Relaxed structures from a DFT study of an adlayer of atomic C on Ni-terminated δ-Ni2Si(100) (axes b < a < c)

They can include metastable forms and reference structures, such as a clean host or a free molecule. Learned potentials proposed many of the starting structures, and made any amorphous part.

A slab (8 C, 48 Ni and 24 Si atoms), relaxed in rev-vdW-DF2 with the first 32 atoms held:
80
Lattice="10.2355 0 0 -0.551 10.2207 0 0 0 20" pbc="T T F"
Ni 0.311 1.679 6
Ni 7.85 4.234 6
Ni 5.154 6.789 6
Ni 2.457 9.344 6
Ni 4.737 0.949 6.646
Ni 2.041 3.504 6.646
Ni 9.58 6.059 6.646
Ni 6.883 8.614 6.646
Si 9.008 0.055 6.872
Si 6.311 2.61 6.872
Si 3.615 5.165 6.872
Si 0.918 7.72 6.872
Si 2.542 1.332 7.232
Si -0.155 3.887 7.232
Si 7.384 6.443 7.232
Si 4.687 8.998 7.232
Ni 8.507 2.226 7.459
Ni 5.81 4.782 7.459
Ni 3.114 7.337 7.459
Ni 0.417 9.892 7.459
Ni 6.777 0.401 8.104
Ni 4.081 2.956 8.104
Ni 1.384 5.511 8.104
Ni 8.923 8.067 8.104
Ni 0.762 2.154 8.508
Ni 8.3 4.709 8.508
Ni 5.604 7.264 8.508
Ni 2.907 9.819 8.508
Ni 9.268 0.329 9.154
Ni 6.571 2.884 9.154
Ni 3.874 5.439 9.154
Ni 1.178 7.994 9.154
Si 7.119 8.88 9.339
Si 4.975 1.187 9.429
Si 9.776 6.346 9.509
Si 2.289 3.787 9.571
Si 8.805 2.539 9.726
Si 3.357 7.642 9.711
Si 0.693 10.169 9.706
Si 6.092 5.036 9.753
Ni 0.095 4.178 9.892
Ni 2.801 1.619 9.991
Ni 4.934 9.237 9.959
Ni 7.571 6.781 10.09
Ni 7.181 0.88 10.439
Ni 9.318 8.544 10.465
Ni 1.722 6.104 10.569
Ni 4.646 3.214 10.7
Ni 8.127 4.525 11.008
Ni 5.208 6.792 11.04
Ni 2.712 9.604 11.056
Ni 0.54 1.88 11.162
Si 9.144 0.203 11.482
Si 3.647 5.136 11.472
Ni 6.716 8.906 11.687
C 2.267 0.939 11.771
Si 7.156 2.671 11.845
Ni 9.461 6.532 11.874
Ni 1.501 4.1 11.975
Si 1.973 7.838 12.146
Ni 0.508 9.729 12.137
Ni 5.991 4.565 12.267
Ni 4.075 1.234 12.436
Si 4.567 9.243 12.403
C 5.361 2.626 12.562
Si 7.167 6.917 12.779
C 5.383 7.545 12.841
C 0.187 7.89 12.843
C 7.808 5.14 12.892
Ni 6.496 0.856 12.952
C 0.171 2.789 12.976
Si 9.595 4.519 13.003
Ni 8.732 8.663 13.031
Ni 8.849 1.662 13.121
Ni 3.778 3.572 13.138
Ni 3.682 6.637 13.164
C 7.501 10.102 13.218
Si 1.948 2.188 13.263
Ni 1.176 6.125 13.3
C 2.641 5.027 13.393

A slab (48 Ni and 24 Si atoms), relaxed in rev-vdW-DF2 with the first 32 atoms held:
72
Lattice="10.2355 0 0 -0.551 10.2207 0 0 0 20" pbc="T T F"
Ni 0.311 1.679 6
Ni 7.85 4.234 6
Ni 5.154 6.789 6
Ni 2.457 9.344 6
Ni 4.737 0.949 6.646
Ni 2.041 3.504 6.646
Ni 9.58 6.059 6.646
Ni 6.883 8.614 6.646
Si 9.008 0.055 6.872
Si 6.311 2.61 6.872
Si 3.615 5.165 6.872
Si 0.918 7.72 6.872
Si 2.542 1.332 7.232
Si -0.155 3.887 7.232
Si 7.384 6.443 7.232
Si 4.687 8.998 7.232
Ni 8.507 2.226 7.459
Ni 5.81 4.782 7.459
Ni 3.114 7.337 7.459
Ni 0.417 9.892 7.459
Ni 6.777 0.401 8.104
Ni 4.081 2.956 8.104
Ni 1.384 5.511 8.104
Ni 8.923 8.067 8.104
Ni 0.762 2.154 8.508
Ni 8.3 4.709 8.508
Ni 5.604 7.264 8.508
Ni 2.907 9.819 8.508
Ni 9.268 0.329 9.154
Ni 6.571 2.884 9.154
Ni 3.874 5.439 9.154
Ni 1.178 7.994 9.154
Si 4.997 1.223 9.343
Si 2.301 3.779 9.345
Si 9.84 6.334 9.344
Si 7.143 8.889 9.345
Si 8.731 2.463 9.79
Si 6.034 5.019 9.79
Si 3.338 7.573 9.789
Si 0.641 10.129 9.789
Ni 2.774 1.578 9.923
Ni 0.077 4.133 9.924
Ni 7.617 6.687 9.924
Ni 4.92 9.243 9.923
Ni 7.192 0.839 10.538
Ni 4.496 3.394 10.538
Ni 1.799 5.949 10.539
Ni 9.338 8.505 10.539
Ni 0.346 1.714 11.048
Ni 7.883 4.268 11.047
Ni 5.187 6.826 11.048
Ni 2.491 9.38 11.042
Ni 4.708 0.918 11.572
Ni 2.011 3.473 11.574
Ni 9.55 6.028 11.572
Ni 6.854 8.583 11.574
Ni 8.473 2.188 12.213
Ni 5.774 4.745 12.213
Ni 3.078 7.3 12.21
Ni 0.383 9.854 12.21
Si 2.52 1.305 12.253
Si 6.234 2.528 12.271
Si -0.18 3.861 12.252
Si 3.537 5.085 12.282
Si 7.359 6.416 12.252
Si 0.841 7.639 12.279
Si 4.661 8.974 12.253
Si 8.381 10.194 12.281
Ni 6.729 0.351 12.9
Ni 4.034 2.906 12.9
Ni 1.335 5.462 12.9
Ni 8.876 8.015 12.9
